Relaxed crystal structures

CsLuTe2 (R-3m), relaxed in r2SCAN:
{"group": "R-3m", "cell": {"a": 4.463, "c": 26.684}, "sites": [["Cs", "3a", 0, 0, 0], ["Lu", "3b", 0, 0, 0.5], ["Te", "6c", 0, 0, 0.2287]]}

CsAu3Te2 (P-3m1), relaxed in r2SCAN:
{"group": "P-3m1", "cell": {"a": 6.745, "c": 5.449}, "sites": [["Cs", "1a", 0, 0, 0], ["Au", "3f", 0.5, 0, 0.5], ["Te", "2d", "1/3", "2/3", 0.182]]}

CsInSn2Te6 (P1), relaxed in r2SCAN:
{"group": "P1", "cell": {"a": 7.598, "b": 7.54, "c": 7.628, "alpha": 99.14, "beta": 100.78, "gamma": 100.89}, "sites": [["Cs", "1a", 0, 0, 0], ["In", "1a", 0.8199, 0.5384, 0.4019], ["Sn", "1a", 0.4051, 0.8092, 0.5429], ["Sn", "1a", 0.556, 0.3863, 0.8249], ["Te", "1a", 0.5754, 0.2485, 0.14], ["Te", "1a", 0.1401, 0.5769, 0.2625], ["Te", "1a", 0.2674, 0.1279, 0.5798], ["Te", "1a", 0.4444, 0.7182, 0.8855], ["Te", "1a", 0.8976, 0.442, 0.7448], ["Te", "1a", 0.7386, 0.8874, 0.4477]]}

CsInSnTe4 (I-4), relaxed in r2SCAN:
{"group": "I-4", "cell": {"a": 9.378, "c": 7.043}, "sites": [["Cs", "2a", 0, 0, 0], ["In", "2c", 0, 0.5, 0.25], ["Sn", "2d", 0, 0.5, 0.75], ["Te", "8g", 0.1938, 0.3725, 0.9942]]}

CsGaSiTe4 (I-4), relaxed in r2SCAN:
{"group": "I-4", "cell": {"a": 9.248, "c": 6.55}, "sites": [["Cs", "2a", 0, 0, 0], ["Ga", "2c", 0, 0.5, 0.25], ["Si", "2d", 0, 0.5, 0.75], ["Te", "8g", 0.1823, 0.3845, 0.9873]]}

CsAlGe2Te6 (P1), relaxed in PBE:
{"group": "P1", "cell": {"a": 7.425, "b": 7.348, "c": 7.449, "alpha": 98.98, "beta": 101.58, "gamma": 101.17}, "sites": [["Cs", "1a", 0, 0, 0], ["Al", "1a", 0.8051, 0.5373, 0.4045], ["Ge", "1a", 0.3957, 0.7987, 0.5502], ["Ge", "1a", 0.5542, 0.38, 0.821], ["Te", "1a", 0.5838, 0.2552, 0.1349], ["Te", "1a", 0.1183, 0.5821, 0.281], ["Te", "1a", 0.2732, 0.1141, 0.5899], ["Te", "1a", 0.4392, 0.6985, 0.878], ["Te", "1a", 0.8802, 0.4338, 0.7307], ["Te", "1a", 0.71, 0.8651, 0.4386]]}

CsZnTaTe4 (I-4), relaxed in r2SCAN:
{"group": "I-4", "cell": {"a": 9.425, "c": 6.152}, "sites": [["Cs", "2a", 0, 0, 0], ["Zn", "2c", 0, 0.5, 0.25], ["Ta", "2d", 0, 0.5, 0.75], ["Te", "8g", 0.1984, 0.388, 0.9937]]}

CsHgTaTe4 (I-4), relaxed in r2SCAN:
{"group": "I-4", "cell": {"a": 9.424, "c": 6.346}, "sites": [["Cs", "2a", 0, 0, 0], ["Hg", "2c", 0, 0.5, 0.25], ["Ta", "2d", 0, 0.5, 0.75], ["Te", "8g", 0.2036, 0.3809, 0.9725]]}

CsHgNbTe4 (I-4), relaxed in r2SCAN:
{"group": "I-4", "cell": {"a": 9.403, "c": 6.327}, "sites": [["Cs", "2a", 0, 0, 0], ["Hg", "2c", 0, 0.5, 0.25], ["Nb", "2d", 0, 0.5, 0.75], ["Te", "8g", 0.205, 0.381, 0.9735]]}

CsIn3Te5 (Cm), relaxed in PBE:
{"group": "Cm", "cell": {"a": 19.471, "b": 4.527, "c": 8.796, "beta": 101.89}, "sites": [["Cs", "2a", 0.353, 0, 0.176], ["In", "2a", 0.0806, 0, 0.2774], ["In", "2a", 0.065, 0, 0.7729], ["In", "2a", 0.7465, 0, 0.6229], ["Te", "2a", -0.0173, 0, -0.0023], ["Te", "2a", -0.0148, 0, 0.4727], ["Te", "2a", 0.6768, 0, 0.3026], ["Te", "2a", 0.659, 0, 0.8472], ["Te", "2a", 0.3338, 0, 0.6785]]}

CsPd2AuTe4 (Cmmm), relaxed in PBE:
{"group": "Cmmm", "cell": {"a": 6.336, "b": 13.286, "c": 7.525}, "sites": [["Cs", "2d", 0, 0, 0.5], ["Au", "2b", 0.5, 0, 0], ["Pd", "4e", 0.25, 0.25, 0], ["Te", "8n", 0, 0.3434, 0.2278]]}

CsPt2AuTe4 (Cmmm), relaxed in PBE:
{"group": "Cmmm", "cell": {"a": 7.194, "b": 12.197, "c": 7.463}, "sites": [["Cs", "2d", 0, 0, 0.5], ["Au", "2b", 0.5, 0, 0], ["Pt", "4e", 0.25, 0.25, 0], ["Te", "8n", 0, 0.3265, 0.2262]]}

CsCdNbTe4 (I-4), relaxed in r2SCAN:
{"group": "I-4", "cell": {"a": 9.409, "c": 6.445}, "sites": [["Cs", "2a", 0, 0, 0], ["Cd", "2c", 0, 0.5, 0.25], ["Nb", "2d", 0, 0.5, 0.75], ["Te", "8g", 0.2025, 0.3822, 0.9739]]}

CsZnNbTe4 (I-4), relaxed in r2SCAN:
{"group": "I-4", "cell": {"a": 9.404, "c": 6.144}, "sites": [["Cs", "2a", 0, 0, 0], ["Zn", "2c", 0, 0.5, 0.25], ["Nb", "2d", 0, 0.5, 0.75], ["Te", "8g", 0.1995, 0.3881, 0.9947]]}
